Relaxed structures from a DFT study of the reaction O-AlCl2* + H2O → O-AlCl(OH)* + HCl (co-reactant's ligand exchange; following O-H* + AlCl3 → O-AlCl2* + HCl; the grafted Al is bonded to one O and two OH of the surface) on hydroxylated α-Al2O3(0001), with 15.3 bridging OH per nm²

They can include metastable forms and reference structures, such as a clean host or a free molecule. Learned potentials proposed many of the starting structures, and made any amorphous part.

A slab (Al50ClH21O85), relaxed in r2SCAN+rVV10 with the first 35 atoms held:
157
Lattice="12.5758 0 0 -6.2879 10.891 0 0 0 22.5" pbc="T T F"
Al 0.001 0 6
Al 8.085 1.556 6
Al 3.594 3.112 6
Al -0.897 4.668 6
Al 7.187 6.224 6
Al 2.696 7.78 6
Al -1.796 9.335 6
O 11.002 0.59 6.137
O 1.299 1.069 6.137
O 3.871 1.453 6.137
O 6.511 2.146 6.137
O 9.383 2.625 6.137
O -0.621 3.009 6.137
O 2.019 3.702 6.137
O 4.892 4.181 6.137
O 7.464 4.565 6.137
O -2.472 5.258 6.137
O 0.401 5.737 6.137
O 2.972 6.121 6.137
O 5.612 6.814 6.137
O -4.091 7.293 6.137
O -1.519 7.677 6.137
O 1.121 8.369 6.137
O 3.994 8.848 6.137
O 6.565 9.233 6.137
O -3.37 9.925 6.137
O -0.498 10.404 6.137
O 2.074 10.788 6.137
Al 5.39 1.038 7.002
Al 0.899 2.594 7.002
Al 8.984 4.149 7.002
Al 4.492 5.705 7.002
Al 0.001 7.261 7.002
Al -4.49 8.817 7.002
Al 3.594 10.373 7.002
Al 2.696 0.52 7.28
Al 10.781 2.076 7.283
Al 6.288 3.63 7.28
Al 1.796 5.186 7.282
Al -2.692 6.742 7.283
Al 5.39 8.301 7.28
Al 0.897 9.854 7.279
O 4.276 0.061 8.278
O 6.79 0.555 8.272
O 9.599 0.934 8.279
O -0.217 1.624 8.281
O 2.296 2.116 8.274
O 5.105 2.488 8.274
O 7.866 3.182 8.287
O 10.38 3.673 8.28
O 0.614 4.045 8.279
O 3.378 4.735 8.279
O 5.892 5.232 8.28
O 8.695 5.599 8.287
O -1.114 6.287 8.283
O 1.399 6.781 8.275
O 4.21 7.158 8.281
O 6.966 7.846 8.285
O -3.094 8.336 8.279
O -0.284 8.709 8.275
O 2.483 9.401 8.279
O 4.994 9.896 8.28
O -4.773 10.269 8.277
Al 8.087 1.549 9.148
Al 7.184 6.227 9.149
Al 2.693 7.778 9.139
Al 0.005 0.006 9.151
Al 3.591 3.108 9.152
Al -0.894 4.666 9.159
Al -1.791 9.329 9.153
Al 5.378 1.026 9.604
Al 0.899 2.601 9.618
Al 8.98 4.152 9.616
Al 4.478 5.707 9.608
Al 0 7.254 9.617
Al -4.485 8.824 9.609
Al 3.594 10.376 9.614
O 6.7 2.017 10.442
O 4.718 4.08 10.444
O 1.307 8.267 10.45
O 8.365 0.122 10.464
O 11.186 0.481 10.472
O 1.113 0.968 10.467
O 3.865 1.676 10.45
O 9.193 2.524 10.469
O -0.623 3.235 10.468
O 2.207 3.594 10.465
O 7.436 4.797 10.491
O -2.293 5.148 10.471
O 0.22 5.631 10.477
O 2.969 6.352 10.464
O 5.781 6.7 10.496
O 8.296 7.186 10.463
O -1.52 7.899 10.462
O 3.817 8.741 10.473
O 6.57 9.465 10.455
O -3.184 9.814 10.466
O -0.681 10.295 10.462
Al 6.274 3.581 11.319
Al 2.702 0.521 11.396
Al 10.78 2.082 11.397
Al 1.817 5.177 11.441
Al -2.687 6.743 11.394
Al 5.412 8.323 11.364
Al 0.904 9.856 11.391
Al -0.02 0.033 11.726
Al 8.063 1.585 11.727
Al 3.564 3.14 11.728
Al -0.912 4.693 11.732
Al 7.176 6.27 11.721
Al 2.654 7.789 11.689
Al -1.813 9.357 11.724
O 5.133 2.682 12.514
O 6.939 0.452 12.598
O 9.597 1.115 12.575
O -0.429 1.545 12.632
O 2.451 1.992 12.605
O 7.633 3.145 12.586
O -2.057 3.566 12.601
H 8.402 3.741 12.605
O 0.614 4.214 12.59
O 3.204 4.657 12.589
O 8.689 5.769 12.575
O -1.327 6.213 12.629
O 1.558 6.68 12.611
O 4.232 7.306 12.626
O 6.771 7.792 12.607
O -2.946 8.225 12.601
H 7.519 8.414 12.641
O -0.269 8.883 12.562
O 2.291 9.308 12.61
O 5.138 9.77 12.604
H 3.027 9.943 12.637
O -4.772 10.434 12.569
O -2.215 10.875 12.621
H 4.821 0.604 12.653
H 0.319 2.166 12.67
H -0.572 6.826 12.656
O 5.997 5.226 12.769
H 4.162 7.821 13.448
H -2.586 7.958 13.449
H 5.538 9.499 13.436
H 7.271 0.204 13.464
H 9.774 1.333 13.489
H 2.813 1.764 13.466
H 5.279 2.862 13.456
H -1.704 3.305 13.455
H 0.801 4.465 13.495
H 6.493 4.741 13.451
H 8.859 6.002 13.487
H 1.881 6.564 13.519
H -0.093 9.1 13.477
H -4.597 10.69 13.475
Al 4.298 5.557 13.582
O 3.464 6.551 14.794
Cl 5.019 4.073 15.233
H 3.469 6.195 15.683
